Relaxed point defects in CdIn4Sb4Se (R3m)

Each is one defect in a periodic cell, named by the atoms that it adds and removes. Nearby atoms may have rearranged, and its site needn't be the most stable one. Unless it was free, the lattice is the bulk crystal's, which may come from another functional.

In in place of one Sb atom (Cd7In29Sb27Se7, charge -1, atomic moments summing to 0.6 μB), relaxed in r2SCAN+rVV10:
70
Lattice="-9.1406 -7.916 0 2.2851 -11.874 0 0 -2.6387 18.5299" pbc="T T T"
Cd -4.569 -15.82 -0.001
Cd -6.857 -11.892 0.008
Cd -2.259 -11.847 0.006
Cd -4.571 -7.916 0.044
Cd -0.004 -7.899 0.002
Cd -2.319 -3.959 0.017
Se -6.854 -17.185 0.761
Se -4.53 -13.178 0.791
Se -0.035 -5.261 0.797
Se 0.006 -13.193 0.861
Se -6.846 -9.257 0.871
Se -2.276 -9.224 0.878
Se -4.59 -5.279 0.878
In -6.838 -17.049 3.39
In -4.619 -13.305 3.436
In 0.062 -5.372 3.45
In 0.037 -13.154 3.501
In -6.848 -9.273 3.518
In -2.308 -9.207 3.528
In -4.62 -5.261 3.527
Sb -4.624 -18.482 4.399
Sb -2.253 -14.479 4.402
Sb -4.562 -10.629 4.401
Sb 0.035 -10.496 4.4
Sb -2.315 -6.554 4.4
Sb -0.004 -2.686 4.393
In -6.863 -14.496 4.468
In -4.58 -18.43 7.233
In -6.854 -14.496 7.189
In -2.296 -14.513 7.232
In -4.596 -10.555 7.233
In -0.001 -10.517 7.236
In -2.271 -6.593 7.23
In 0.022 -2.634 7.226
Sb -6.85 -19.788 8.184
Sb -4.574 -15.815 8.231
Sb -6.851 -11.889 8.24
Sb -2.279 -11.871 8.177
Sb -4.571 -7.912 8.172
Sb 0.019 -7.9 8.232
Sb -2.272 -3.953 8.182
In -6.852 -19.78 11.012
In -4.557 -15.83 11.042
In -6.855 -11.853 11.05
In -2.282 -11.867 11.006
In -4.576 -7.911 11.004
In -0.025 -7.918 11.042
In -2.284 -3.955 11.007
Sb -6.852 -17.151 11.976
Sb -2.265 -17.161 11.982
Sb -4.555 -13.193 11.982
Sb 0.012 -13.199 11.963
Sb -6.847 -9.225 11.995
Sb -2.299 -9.248 11.992
Sb 0.006 -5.282 11.981
In -6.859 -17.143 14.804
In -2.282 -17.141 14.809
In -4.564 -13.182 14.812
In 0.008 -13.183 14.793
In -6.856 -9.227 14.824
In -2.304 -9.234 14.823
In -0.007 -5.283 14.806
Sb -4.56 -18.467 15.753
Sb -6.846 -14.514 15.755
Sb -2.265 -14.508 15.756
Sb -4.572 -10.564 15.792
Sb 0.002 -10.558 15.751
Sb -2.287 -6.602 15.767
Sb 0.007 -2.653 15.751
Cd -9.128 -10.596 18.528

Se in place of one Sb atom (Cd16In64Sb63Se17, charge +1), relaxed in r2SCAN+rVV10:
160
Lattice="-18.2812 0 0 -9.1406 -15.832 0 -9.1406 5.2773 18.5299" pbc="T T T"
Cd -22.84 -15.82 0.018
Cd -25.125 -11.869 0.018
Cd -20.559 -11.87 0.008
Cd -16 -11.874 0.008
Cd -11.44 -11.873 0.019
Cd -22.848 -7.917 0.005
Cd -18.277 -7.923 0.01
Cd -13.71 -7.918 0.007
Cd -9.14 -7.915 0.012
Cd -20.558 -3.971 0.018
Cd -15.993 -3.969 0.02
Cd -11.42 -3.959 0.012
Cd -6.854 -3.963 0.012
Cd -9.139 0 0.005
Cd -4.579 0.002 0.02
Se -22.847 -13.189 0.849
Se -18.281 -13.198 0.847
Se -13.715 -13.198 0.849
Se -9.141 -13.227 0.794
Se -20.565 -9.235 0.847
Se -15.992 -9.239 0.847
Se -11.424 -9.241 0.848
Se -6.854 -9.238 0.847
Se -18.275 -5.283 0.85
Se -13.708 -5.279 0.847
Se -4.564 -5.278 0.847
Se -16.018 -1.303 0.797
Se -11.426 -1.32 0.847
Se -6.855 -1.324 0.847
Se -2.256 -1.307 0.797
Se -9.138 -5.28 0.861
In -27.424 -13.211 3.446
In -20.552 -1.31 3.447
In -16.011 -1.31 3.447
In -22.849 -13.186 3.48
In -18.284 -13.193 3.475
In -13.719 -13.192 3.48
In -25.139 -9.231 3.478
In -20.568 -9.233 3.476
In -15.998 -9.236 3.476
In -11.427 -9.233 3.479
In -22.855 -5.277 3.477
In -18.282 -5.283 3.481
In -13.709 -5.279 3.478
In -9.143 -5.276 3.492
In -11.426 -1.32 3.477
In -6.861 -1.323 3.478
Sb -25.138 -14.511 4.397
Sb -20.568 -14.513 4.413
Sb -16.002 -14.516 4.411
Sb -11.429 -14.512 4.398
Sb -18.284 -10.554 4.409
Sb -13.712 -10.552 4.411
Sb -9.142 -10.569 4.387
Sb -22.854 -10.547 4.414
Sb -20.571 -6.596 4.413
Sb -15.994 -6.598 4.413
Sb -11.429 -6.597 4.424
Sb -6.856 -6.595 4.423
Sb -18.282 -2.638 4.397
Sb -13.724 -2.632 4.388
Sb -9.144 -2.636 4.425
Sb -4.56 -2.63 4.387
In -27.423 -10.557 7.225
In -18.283 -10.555 7.241
In -22.856 -10.546 7.245
In -13.71 -10.549 7.243
In -20.575 -6.597 7.244
In -15.993 -6.599 7.245
In -22.853 -2.635 7.226
In -18.285 -2.636 7.234
In -13.717 -2.638 7.227
In -20.569 1.321 7.234
In -16 1.321 7.233
In -11.426 1.316 7.244
In -6.863 1.314 7.243
In -25.135 -6.596 7.259
In -11.432 -6.599 7.26
In -9.146 -2.633 7.26
Sb -29.707 -11.872 8.188
Sb -25.14 -11.872 8.188
Sb -20.57 -11.873 8.19
Sb -15.996 -11.875 8.187
Sb -27.423 -7.923 8.198
Sb -22.848 -7.916 8.225
Sb -18.285 -7.915 8.189
Sb -13.719 -7.92 8.222
Sb -25.135 -3.952 8.2
Sb -20.572 -3.955 8.188
Sb -16 -3.957 8.189
Sb -11.436 -3.955 8.201
Sb -22.854 0.001 8.189
Sb -18.285 0.002 8.188
Sb -13.715 -0.001 8.187
Sb -9.144 0.009 8.224
In -29.698 -11.871 11.019
In -25.14 -11.874 11.02
In -20.579 -11.885 11.015
In -15.981 -11.885 11.012
In -27.418 -7.918 11.032
In -18.282 -7.904 11.015
In -25.137 -3.954 11.034
In -20.573 -3.954 11.019
In -15.996 -3.957 11.02
In -11.43 -3.96 11.035
In -22.848 -0.003 11.02
In -18.281 -0.001 11.02
In -13.714 -0.011 11.019
In -22.841 -7.922 11.061
In -13.72 -7.923 11.059
In -9.141 0.01 11.06
Sb -20.535 -9.257 11.992
Sb -16.027 -9.256 11.988
Sb -29.706 -9.238 11.986
Sb -25.132 -9.241 11.988
Sb -27.422 -5.277 11.979
Sb -22.85 -5.276 11.986
Sb -18.285 -5.272 11.971
Sb -13.719 -5.279 11.989
Sb -25.132 -1.312 11.987
Sb -20.565 -1.319 11.978
Sb -15.999 -1.322 11.978
Sb -11.428 -1.318 11.989
Sb -22.84 2.637 11.972
Sb -18.278 2.636 11.977
Sb -13.718 2.63 11.969
Sb -9.139 2.675 11.992
In -29.717 -9.225 14.812
In -25.114 -9.24 14.816
In -20.557 -9.244 14.818
In -16.013 -9.241 14.814
In -27.423 -5.274 14.806
In -22.856 -5.288 14.813
In -18.297 -5.256 14.795
In -13.729 -5.295 14.816
In -25.145 -1.299 14.814
In -20.572 -1.316 14.806
In -15.996 -1.325 14.806
In -11.415 -1.31 14.816
In -22.825 2.642 14.796
In -18.275 2.643 14.805
In -13.723 2.616 14.792
In -9.131 2.658 14.819
Se -18.282 -10.558 15.738
Sb -32.016 -10.564 15.774
Sb -27.42 -10.552 15.76
Sb -22.82 -10.588 15.776
Sb -29.711 -6.59 15.764
Sb -25.14 -6.601 15.764
Sb -20.547 -6.609 15.775
Sb -16.041 -6.608 15.774
Sb -27.418 -2.634 15.766
Sb -22.854 -2.636 15.762
Sb -18.285 -2.63 15.766
Sb -13.711 -2.64 15.761
Sb -20.555 1.321 15.767
Sb -15.999 1.313 15.766
Sb -25.12 1.359 15.775
Sb -11.421 1.352 15.774
Cd -18.279 -10.555 18.493

Sb in place of one In atom (Cd16In63Sb65Se16, charge +2), relaxed in r2SCAN+rVV10:
160
Lattice="-18.2812 0 0 -9.1406 -15.832 0 -9.1406 5.2773 18.5299" pbc="T T T"
Cd -25.136 -11.872 0.014
Cd -11.43 -11.869 0.012
Cd -13.694 -7.906 0.03
Cd -9.142 -7.914 0.014
Cd -4.589 -7.912 0.032
Cd -20.568 -3.971 0.016
Cd -15.987 -3.966 0.012
Cd -11.417 -3.96 0.013
Cd -6.857 -3.965 0.014
Cd -18.277 -0.004 0.015
Cd -13.697 0 0.013
Cd -9.134 -0.019 0.031
Cd -4.572 -0.005 0.018
Cd -20.531 -11.85 0.064
Cd -16.034 -11.858 0.061
Cd -18.278 -7.961 0.061
Se -22.824 -13.179 0.822
Se -13.738 -13.183 0.821
Se -9.143 -13.192 0.838
Se -18.276 -5.313 0.821
Se -9.138 -5.281 0.849
Se -15.984 -1.325 0.836
Se -2.286 -1.331 0.838
Se -18.282 -13.202 0.855
Se -20.571 -9.233 0.856
Se -15.989 -9.237 0.853
Se -11.425 -9.236 0.85
Se -6.861 -9.24 0.851
Se -13.703 -5.278 0.851
Se -4.572 -5.284 0.851
Se -11.419 -1.324 0.85
Se -6.851 -1.328 0.851
In -27.425 -13.19 3.469
In -22.846 -13.188 3.462
In -18.283 -13.196 3.502
In -13.72 -13.192 3.462
In -25.143 -9.238 3.481
In -20.569 -9.234 3.503
In -15.995 -9.235 3.501
In -11.425 -9.235 3.481
In -22.855 -5.278 3.481
In -18.281 -5.287 3.462
In -13.709 -5.274 3.482
In -9.143 -5.279 3.476
In -20.57 -1.326 3.469
In -15.991 -1.321 3.466
In -11.427 -1.321 3.48
In -6.856 -1.325 3.481
Sb -25.134 -14.51 4.384
Sb -20.573 -14.513 4.408
Sb -15.994 -14.517 4.407
Sb -11.432 -14.514 4.386
Sb -22.857 -10.556 4.408
Sb -18.282 -10.555 4.415
Sb -13.709 -10.559 4.407
Sb -9.144 -10.554 4.418
Sb -20.566 -6.591 4.408
Sb -15.996 -6.592 4.407
Sb -11.426 -6.597 4.412
Sb -6.859 -6.599 4.409
Sb -18.279 -2.644 4.384
Sb -13.71 -2.638 4.416
Sb -9.143 -2.642 4.409
Sb -4.573 -2.642 4.415
In -22.852 -10.561 7.238
In -18.283 -10.554 7.246
In -13.714 -10.565 7.237
In -25.13 -6.603 7.237
In -20.558 -6.592 7.239
In -16.002 -6.592 7.238
In -11.432 -6.604 7.239
In -22.853 -2.639 7.247
In -18.281 -2.636 7.216
In -13.711 -2.639 7.248
In -9.142 -2.632 7.237
In -20.567 1.317 7.218
In -16.001 1.319 7.216
In -11.435 1.323 7.238
In -6.853 1.321 7.237
In -27.424 -10.552 7.25
Sb -29.708 -11.88 8.186
Sb -25.138 -11.879 8.185
Sb -20.568 -11.874 8.193
Sb -16 -11.875 8.192
Sb -27.421 -7.902 8.207
Sb -22.843 -7.918 8.181
Sb -18.28 -7.916 8.193
Sb -13.717 -7.922 8.181
Sb -25.148 -3.966 8.198
Sb -20.562 -3.953 8.186
Sb -16.002 -3.954 8.185
Sb -11.415 -3.967 8.201
Sb -22.85 0.002 8.186
Sb -18.283 0 8.175
Sb -13.72 0.004 8.184
Sb -9.145 0.006 8.181
In -29.704 -11.905 11.01
In -25.134 -11.902 11.009
In -20.568 -11.878 11.018
In -15.99 -11.879 11.018
In -27.415 -7.988 11.036
In -22.821 -7.929 11.003
In -18.274 -7.914 11.019
In -13.726 -7.933 11.003
In -25.073 -3.924 11.026
In -20.541 -3.944 11.01
In -16.018 -3.947 11.01
In -11.489 -3.922 11.03
In -22.83 0.012 11.01
In -18.281 -0.002 11.006
In -13.739 0.013 11.007
In -9.142 0.023 11.003
Sb -27.421 -5.277 11.939
Sb -29.723 -9.256 11.957
Sb -25.104 -9.254 11.955
Sb -20.55 -9.242 11.977
Sb -15.998 -9.244 11.977
Sb -22.823 -5.289 11.954
Sb -18.28 -5.282 11.985
Sb -13.737 -5.292 11.954
Sb -25.136 -1.292 11.953
Sb -20.562 -1.316 11.975
Sb -16.003 -1.319 11.975
Sb -11.434 -1.289 11.952
Sb -22.852 2.639 11.986
Sb -18.277 2.631 11.974
Sb -13.706 2.639 11.984
Sb -9.139 2.647 11.977
In -29.664 -9.303 14.768
In -25.142 -9.303 14.766
In -20.549 -9.235 14.8
In -15.99 -9.248 14.8
Sb -27.422 -5.275 14.808
In -18.283 -5.272 14.811
In -22.811 -5.218 14.765
In -13.759 -5.237 14.766
In -25.083 -1.308 14.764
In -20.553 -1.305 14.798
In -16.024 -1.315 14.799
In -11.513 -1.317 14.763
In -22.841 2.635 14.811
In -18.274 2.614 14.798
In -13.717 2.628 14.809
In -9.142 2.637 14.799
Sb -27.403 -10.582 15.783
Sb -18.273 -10.56 15.768
Sb -31.978 -10.541 15.767
Sb -22.832 -10.547 15.77
Sb -29.743 -6.623 15.765
Sb -25.097 -6.623 15.761
Sb -20.578 -6.601 15.765
Sb -15.99 -6.613 15.766
Sb -27.437 -2.589 15.763
Sb -22.839 -2.62 15.781
Sb -18.29 -2.641 15.769
Sb -13.745 -2.638 15.783
Sb -25.144 1.317 15.765
Sb -20.562 1.322 15.769
Sb -15.992 1.312 15.769
Sb -11.413 1.307 15.769

In in place of one Cd atom (Cd15In65Sb64Se16, charge +1), relaxed in r2SCAN+rVV10:
160
Lattice="-18.2812 0 0 -9.1406 -15.832 0 -9.1406 5.2773 18.5299" pbc="T T T"
Cd -25.095 -11.872 -0.001
Cd -20.553 -11.866 0.009
Cd -16.012 -11.869 0.009
Cd -11.472 -11.882 -0.001
Cd -22.85 -7.912 0.014
Cd -18.279 -7.933 0.01
Cd -13.706 -7.922 0.014
Cd -9.14 -7.922 0.012
Cd -20.537 -3.987 0
Cd -16.007 -4.002 -0.001
Cd -11.423 -3.961 0.012
Cd -6.853 -3.964 0.011
Cd -9.146 -0.004 0.014
Se -9.138 -13.257 0.833
Se -9.138 -5.284 0.848
Se -16.046 -1.295 0.835
Se -2.232 -1.29 0.834
Se -22.837 -13.187 0.864
Se -18.283 -13.2 0.853
Se -13.729 -13.192 0.865
Se -11.421 -9.253 0.851
Se -20.566 -9.236 0.853
Se -15.992 -9.238 0.853
Se -6.854 -9.244 0.85
Se -18.275 -5.296 0.864
Se -13.71 -5.28 0.852
Se -4.557 -5.27 0.85
Se -11.437 -1.322 0.851
Se -6.853 -1.325 0.852
In -27.423 -13.215 3.501
In -22.837 -13.181 3.495
In -18.286 -13.19 3.481
In -13.732 -13.186 3.496
In -25.135 -9.235 3.478
In -20.565 -9.236 3.481
In -16.002 -9.238 3.48
In -11.433 -9.239 3.479
In -22.85 -5.279 3.478
In -18.28 -5.298 3.496
In -13.713 -5.283 3.48
In -9.143 -5.28 3.475
In -20.55 -1.31 3.503
In -16.015 -1.31 3.502
In -11.428 -1.316 3.478
In -6.864 -1.318 3.481
Sb -25.127 -14.504 4.422
Sb -20.566 -14.513 4.423
Sb -16.008 -14.514 4.423
Sb -11.441 -14.503 4.42
Sb -18.286 -10.553 4.418
Sb -9.144 -10.559 4.392
Sb -22.853 -10.544 4.424
Sb -13.719 -10.548 4.423
Sb -20.573 -6.599 4.423
Sb -15.993 -6.602 4.423
Sb -11.426 -6.598 4.408
Sb -6.858 -6.593 4.407
Sb -18.284 -2.652 4.423
Sb -13.718 -2.637 4.393
Sb -9.148 -2.642 4.41
Sb -4.571 -2.633 4.393
In -27.425 -10.564 7.235
In -18.284 -10.555 7.247
In -25.136 -6.598 7.237
In -11.428 -6.599 7.238
In -22.847 -2.634 7.237
In -13.72 -2.636 7.236
In -9.143 -2.639 7.239
In -22.852 -10.554 7.253
In -13.715 -10.556 7.252
In -20.568 -6.598 7.252
In -15.998 -6.6 7.253
In -18.283 -2.64 7.264
In -20.569 1.319 7.262
In -15.997 1.319 7.264
In -11.426 1.319 7.252
In -6.86 1.319 7.252
Sb -29.712 -11.871 8.202
Sb -25.141 -11.87 8.201
Sb -20.568 -11.872 8.201
Sb -16.002 -11.872 8.201
Sb -27.423 -7.92 8.18
Sb -22.854 -7.915 8.202
Sb -18.285 -7.918 8.201
Sb -13.712 -7.917 8.198
Sb -25.135 -3.955 8.181
Sb -20.572 -3.958 8.202
Sb -15.997 -3.961 8.202
Sb -11.434 -3.957 8.181
Sb -22.858 0.001 8.202
Sb -18.285 0.001 8.207
Sb -13.711 -0.002 8.201
Sb -9.143 -0.002 8.201
In -29.703 -11.877 11.032
In -25.14 -11.878 11.032
In -20.572 -11.879 11.029
In -15.988 -11.881 11.028
In -27.42 -7.919 11.014
In -22.854 -7.915 11.03
In -18.281 -7.909 11.029
In -13.705 -7.915 11.027
In -25.134 -3.959 11.015
In -20.566 -3.954 11.033
In -15.995 -3.955 11.033
In -11.427 -3.959 11.015
In -22.847 -0.004 11.032
In -18.281 -0.001 11.039
In -13.714 -0.004 11.032
In -9.14 -0.006 11.029
Sb -29.705 -9.236 11.978
Sb -25.137 -9.237 11.978
Sb -20.56 -9.238 11.981
Sb -16.001 -9.239 11.976
Sb -27.421 -5.277 11.967
Sb -22.85 -5.276 11.979
Sb -18.282 -5.273 11.982
Sb -13.711 -5.276 11.979
Sb -25.134 -1.32 11.979
Sb -20.566 -1.318 11.988
Sb -15.998 -1.318 11.988
Sb -11.427 -1.32 11.98
Sb -22.848 2.637 11.981
Sb -18.282 2.638 11.987
Sb -13.714 2.637 11.981
Sb -9.14 2.646 11.978
In -29.693 -9.231 14.805
In -25.15 -9.229 14.805
In -20.619 -9.203 14.807
In -15.935 -9.204 14.801
In -27.422 -5.277 14.799
In -22.863 -5.27 14.807
In -18.281 -5.262 14.807
In -13.7 -5.269 14.807
In -25.134 -1.334 14.806
In -20.565 -1.321 14.814
In -15.997 -1.32 14.814
In -11.426 -1.333 14.807
In -22.835 2.627 14.805
In -18.282 2.636 14.813
In -13.726 2.63 14.806
In -9.138 2.57 14.804
Sb -18.278 -10.557 15.668
Sb -31.979 -10.567 15.763
Sb -27.422 -10.559 15.771
Sb -22.863 -10.564 15.764
Sb -29.705 -6.596 15.767
Sb -25.14 -6.594 15.768
Sb -20.563 -6.58 15.765
Sb -16.001 -6.581 15.764
Sb -27.421 -2.64 15.768
Sb -22.848 -2.637 15.771
Sb -18.282 -2.632 15.771
Sb -13.714 -2.635 15.771
Sb -25.119 1.314 15.765
Sb -20.56 1.315 15.771
Sb -16.003 1.317 15.77
Sb -11.441 1.316 15.765
In -18.279 -10.559 18.463
Cd -31.972 -10.518 18.527
Cd -22.888 -10.524 18.526

Cd in place of one In atom (Cd17In63Sb64Se16, charge -1), relaxed in r2SCAN+rVV10:
160
Lattice="-18.2812 0 0 -9.1406 -15.832 0 -9.1406 5.2773 18.5299" pbc="T T T"
Cd -25.137 -11.865 0.023
Cd -20.565 -11.876 0.012
Cd -15.993 -11.874 0.012
Cd -11.423 -11.865 0.021
Cd -22.863 -7.914 0.024
Cd -18.281 -7.917 0.012
Cd -13.699 -7.909 0.023
Cd -9.138 -7.891 0.023
Cd -20.576 -3.966 0.022
Cd -15.986 -3.963 0.023
Cd -11.408 -3.966 0.025
Cd -6.878 -3.972 0.023
Cd -18.279 -0.003 0.023
Cd -13.699 -0.006 0.024
Cd -9.137 -0.012 0.023
Cd -4.576 -0.008 0.021
Se -9.14 -5.28 0.777
Se -22.85 -13.196 0.856
Se -18.278 -13.197 0.857
Se -13.708 -13.197 0.854
Se -9.139 -13.196 0.858
Se -20.567 -9.237 0.857
Se -15.991 -9.235 0.857
Se -11.423 -9.237 0.866
Se -6.86 -9.238 0.869
Se -18.28 -5.28 0.854
Se -13.707 -5.276 0.869
Se -4.573 -5.281 0.867
Se -15.991 -1.322 0.859
Se -11.421 -1.322 0.87
Se -6.852 -1.325 0.866
Se -2.284 -1.325 0.857
Cd -9.144 -5.28 3.408
In -27.425 -13.18 3.49
In -22.854 -13.193 3.486
In -18.28 -13.193 3.489
In -13.712 -13.198 3.484
In -25.135 -9.2 3.51
In -20.578 -9.235 3.489
In -15.997 -9.227 3.489
In -11.45 -9.201 3.505
In -22.875 -5.313 3.506
In -18.279 -5.274 3.484
In -13.68 -5.3 3.509
In -20.58 -1.333 3.488
In -15.979 -1.326 3.491
In -11.378 -1.324 3.511
In -6.89 -1.33 3.506
Sb -25.143 -14.512 4.412
Sb -20.575 -14.507 4.414
Sb -15.992 -14.514 4.414
Sb -11.427 -14.519 4.41
Sb -22.865 -10.559 4.414
Sb -13.718 -10.564 4.414
Sb -18.287 -10.548 4.412
Sb -9.152 -10.544 4.407
Sb -20.559 -6.59 4.415
Sb -15.999 -6.583 4.415
Sb -11.388 -6.575 4.403
Sb -6.896 -6.571 4.402
Sb -9.135 -2.69 4.402
Sb -18.28 -2.632 4.413
Sb -13.697 -2.637 4.405
Sb -4.578 -2.648 4.403
In -18.284 -10.552 7.248
In -13.717 -10.551 7.248
In -27.427 -10.54 7.235
In -22.852 -10.548 7.246
In -25.13 -6.6 7.204
In -20.569 -6.6 7.249
In -15.994 -6.599 7.246
In -11.438 -6.601 7.204
In -22.863 -2.649 7.23
In -18.28 -2.642 7.244
In -13.695 -2.643 7.233
In -9.138 -2.624 7.203
In -20.572 1.321 7.243
In -15.994 1.324 7.244
In -11.422 1.325 7.247
In -6.86 1.321 7.248
Sb -29.709 -11.87 8.198
Sb -25.144 -11.865 8.198
Sb -20.571 -11.868 8.21
Sb -16.001 -11.872 8.21
Sb -27.425 -7.901 8.19
Sb -22.86 -7.91 8.21
Sb -18.282 -7.912 8.209
Sb -13.71 -7.912 8.21
Sb -25.148 -3.962 8.192
Sb -20.572 -3.955 8.198
Sb -15.988 -3.954 8.196
Sb -11.412 -3.963 8.189
Sb -22.855 -0.008 8.195
Sb -18.284 0.002 8.199
Sb -13.711 -0.001 8.198
Sb -9.144 -0.001 8.209
In -29.709 -11.874 11.03
In -25.135 -11.872 11.03
In -20.563 -11.871 11.04
In -16 -11.872 11.041
In -27.422 -7.915 11.011
In -22.848 -7.917 11.034
In -18.28 -7.92 11.039
In -13.713 -7.918 11.033
In -25.136 -3.958 11.012
In -20.565 -3.959 11.029
In -15.994 -3.96 11.028
In -11.422 -3.96 11.01
In -22.852 0 11.028
In -18.281 0 11.033
In -13.708 0.001 11.03
In -9.139 0.003 11.034
Sb -29.705 -9.233 11.984
Sb -25.14 -9.231 11.985
Sb -20.567 -9.233 12.001
Sb -15.996 -9.234 12.001
Sb -27.42 -5.277 11.978
Sb -22.854 -5.274 11.985
Sb -18.281 -5.279 11.987
Sb -13.707 -5.276 11.983
Sb -25.136 -1.321 11.985
Sb -20.568 -1.318 11.991
Sb -15.994 -1.319 11.989
Sb -11.424 -1.323 11.983
Sb -22.855 2.641 11.988
Sb -18.282 2.642 11.99
Sb -13.709 2.642 11.988
Sb -9.142 2.64 12.002
In -29.706 -9.238 14.815
In -25.138 -9.238 14.815
In -20.566 -9.234 14.83
In -15.994 -9.234 14.831
In -27.422 -5.277 14.806
In -22.849 -5.273 14.816
In -18.281 -5.278 14.817
In -13.713 -5.274 14.814
In -25.134 -1.318 14.816
In -20.56 -1.314 14.825
In -16.002 -1.315 14.823
In -11.43 -1.32 14.815
In -22.853 2.639 14.819
In -18.282 2.633 14.825
In -13.71 2.64 14.818
In -9.141 2.638 14.831
Sb -31.99 -10.554 15.778
Sb -27.423 -10.555 15.776
Sb -22.854 -10.553 15.776
Sb -18.281 -10.553 15.781
Sb -29.708 -6.595 15.766
Sb -25.136 -6.594 15.766
Sb -20.567 -6.593 15.776
Sb -15.996 -6.593 15.778
Sb -27.423 -2.638 15.766
Sb -22.851 -2.634 15.776
Sb -18.282 -2.65 15.774
Sb -13.715 -2.637 15.777
Sb -25.137 1.32 15.778
Sb -20.578 1.329 15.776
Sb -15.985 1.328 15.774
Sb -11.428 1.319 15.777

Sb in place of one Se atom (Cd16In64Sb65Se15, charge -1), relaxed in r2SCAN+rVV10:
160
Lattice="-18.2812 0 0 -9.1406 -15.832 0 -9.1406 5.2773 18.5299" pbc="T T T"
Cd -22.853 -15.823 0.008
Cd -13.691 -15.818 0.006
Cd -25.126 -11.898 0.008
Cd -20.559 -11.877 0.009
Cd -15.994 -11.871 0.008
Cd -11.43 -11.892 0.005
Cd -9.139 -7.96 0.023
Cd -22.852 -7.922 0.011
Cd -18.28 -7.921 0.008
Cd -13.708 -7.91 0.01
Cd -20.547 -3.96 0.007
Cd -16.013 -3.953 0.007
Cd -11.451 -3.946 0.025
Cd -6.822 -3.937 0.027
Cd -18.277 -0.003 0.008
Cd -9.132 -0.004 0.011
Se -11.455 -9.283 0.848
Se -6.827 -9.288 0.849
Se -13.762 -5.277 0.849
Sb -9.134 -5.285 0.78
Se -4.515 -5.286 0.848
Se -11.441 -1.279 0.849
Se -22.841 -13.197 0.856
Se -18.274 -13.193 0.851
Se -13.713 -13.193 0.856
Se -9.139 -13.204 0.852
Se -20.561 -9.243 0.852
Se -15.996 -9.237 0.851
Se -18.278 -5.287 0.856
Se -15.996 -1.317 0.853
Se -6.822 -1.275 0.85
Se -2.275 -1.322 0.852
In -27.424 -13.187 3.481
In -22.849 -13.191 3.484
In -18.281 -13.199 3.48
In -13.715 -13.191 3.485
In -25.139 -9.216 3.473
In -20.57 -9.234 3.48
In -15.994 -9.231 3.48
In -11.429 -9.216 3.471
In -22.869 -5.291 3.472
In -18.281 -5.28 3.484
In -13.694 -5.284 3.474
In -9.141 -5.274 3.501
In -20.57 -1.323 3.481
In -15.99 -1.321 3.482
In -11.404 -1.329 3.473
In -6.87 -1.33 3.475
Sb -25.139 -14.511 4.415
Sb -20.567 -14.52 4.413
Sb -15.997 -14.521 4.414
Sb -11.427 -14.513 4.414
Sb -22.859 -10.55 4.413
Sb -18.281 -10.556 4.398
Sb -13.708 -10.55 4.414
Sb -9.144 -10.545 4.405
Sb -20.571 -6.594 4.414
Sb -15.99 -6.591 4.414
Sb -18.28 -2.637 4.415
Sb -13.701 -2.64 4.406
Sb -4.576 -2.646 4.405
Sb -11.425 -6.596 4.458
Sb -6.858 -6.595 4.461
Sb -9.137 -2.64 4.464
In -22.857 -10.553 7.242
In -18.283 -10.555 7.224
In -13.711 -10.552 7.243
In -27.426 -10.547 7.236
In -20.569 -6.593 7.243
In -15.995 -6.592 7.243
In -22.858 -2.643 7.237
In -18.283 -2.636 7.246
In -13.708 -2.639 7.237
In -20.569 1.32 7.245
In -15.999 1.321 7.246
In -11.428 1.316 7.242
In -6.856 1.317 7.243
In -25.117 -6.609 7.275
In -11.446 -6.606 7.27
In -9.142 -2.616 7.277
Sb -29.707 -11.871 8.198
Sb -25.145 -11.87 8.197
Sb -20.567 -11.872 8.182
Sb -16.001 -11.872 8.183
Sb -27.424 -7.913 8.211
Sb -22.836 -7.924 8.228
Sb -18.282 -7.918 8.181
Sb -13.726 -7.922 8.224
Sb -25.139 -3.959 8.212
Sb -20.571 -3.953 8.2
Sb -15.995 -3.952 8.2
Sb -11.429 -3.957 8.21
Sb -22.853 -0.005 8.197
Sb -18.284 0.002 8.203
Sb -13.715 -0.002 8.199
Sb -9.142 0.018 8.226
In -29.698 -11.875 11.03
In -25.143 -11.874 11.029
In -20.558 -11.869 11.01
In -16.003 -11.87 11.011
In -27.421 -7.918 11.039
In -18.279 -7.926 11.009
In -13.713 -7.918 11.049
In -25.134 -3.957 11.041
In -20.567 -3.951 11.032
In -11.428 -3.957 11.039
In -15.993 -3.949 11.031
In -22.845 -0.007 11.03
In -18.28 0 11.035
In -13.716 -0.005 11.031
In -22.846 -7.918 11.051
In -9.141 0.005 11.051
Sb -18.279 -5.29 11.948
Sb -22.859 2.644 11.948
Sb -13.7 2.646 11.949
Sb -29.705 -9.237 11.992
Sb -25.135 -9.237 11.992
Sb -20.557 -9.239 11.982
Sb -16.001 -9.239 11.984
Sb -27.422 -5.277 11.989
Sb -22.848 -5.275 11.993
Sb -13.712 -5.275 11.992
Sb -25.134 -1.318 11.992
Sb -20.562 -1.318 11.997
Sb -15.997 -1.316 11.999
Sb -11.429 -1.318 11.991
Sb -18.279 2.637 11.997
Sb -9.14 2.648 11.985
In -29.701 -9.241 14.824
In -25.132 -9.238 14.823
In -20.562 -9.234 14.811
In -15.993 -9.237 14.813
In -27.421 -5.277 14.82
In -22.845 -5.272 14.824
In -18.278 -5.291 14.772
In -13.714 -5.274 14.823
In -25.131 -1.317 14.823
In -20.543 -1.306 14.837
In -16.016 -1.306 14.839
In -11.431 -1.317 14.822
In -22.861 2.643 14.773
In -18.278 2.617 14.836
In -13.699 2.645 14.773
In -9.141 2.64 14.813
Sb -31.993 -10.559 15.76
Sb -27.416 -10.562 15.765
Sb -22.841 -10.557 15.759
Sb -18.279 -10.554 15.765
Sb -29.707 -6.597 15.765
Sb -25.133 -6.595 15.764
Sb -20.558 -6.599 15.759
Sb -16 -6.601 15.761
Sb -18.279 -2.687 15.757
Sb -27.421 -2.636 15.764
Sb -22.841 -2.632 15.765
Sb -13.718 -2.634 15.765
Sb -25.136 1.328 15.76
Sb -20.602 1.344 15.759
Sb -15.955 1.344 15.761
Sb -11.426 1.327 15.76
